Relaxed crystal structures

TaMoCo6 (P-6m2), relaxed in r2SCAN:
{"group": "P-6m2", "cell": {"a": 5.104, "c": 4.172}, "sites": [["Ta", "1a", 0, 0, 0], ["Mo", "1d", "1/3", "2/3", 0.5], ["Co", "3j", 0.5037, 0.4963, 0], ["Co", "3k", 0.8259, 0.1741, 0.5]]}

ThMnCo4 (P-6m2), relaxed in r2SCAN:
{"group": "P-6m2", "cell": {"a": 5.086, "c": 3.942}, "sites": [["Th", "1a", 0, 0, 0], ["Mn", "1c", "1/3", "2/3", 0], ["Co", "1e", "2/3", "1/3", 0], ["Co", "3k", 0.5031, 0.4969, 0.5]]}

SmCo4Cu (P-6m2), relaxed in r2SCAN:
{"group": "P-6m2", "cell": {"a": 4.954, "c": 3.96}, "sites": [["Sm", "1a", 0, 0, 0], ["Co", "1c", "1/3", "2/3", 0], ["Co", "3k", 0.4993, 0.5007, 0.5], ["Cu", "1e", "2/3", "1/3", 0]]}

ThFeCo4 (P-6m2), relaxed in r2SCAN:
{"group": "P-6m2", "cell": {"a": 5.069, "c": 3.894}, "sites": [["Th", "1a", 0, 0, 0], ["Fe", "1c", "1/3", "2/3", 0], ["Co", "1e", "2/3", "1/3", 0], ["Co", "3k", 0.5009, 0.4991, 0.5]]}

PrFeCo4 (P-6m2), relaxed in r2SCAN:
{"group": "P-6m2", "cell": {"a": 5.138, "c": 3.855}, "sites": [["Pr", "1a", 0, 0, 0], ["Fe", "1c", "1/3", "2/3", 0], ["Co", "1e", "2/3", "1/3", 0], ["Co", "3k", 0.5016, 0.4984, 0.5]]}

ThFe4Co (P-6m2), relaxed in r2SCAN:
{"group": "P-6m2", "cell": {"a": 5.108, "c": 4.025}, "sites": [["Th", "1a", 0, 0, 0], ["Fe", "1c", "1/3", "2/3", 0], ["Fe", "3k", 0.5001, 0.4999, 0.5], ["Co", "1e", "2/3", "1/3", 0]]}

CoIr (P-6m2), relaxed in r2SCAN:
{"group": "P-6m2", "cell": {"a": 2.668, "c": 4.183}, "sites": [["Co", "1a", 0, 0, 0], ["Ir", "1d", "1/3", "2/3", 0.5]]}
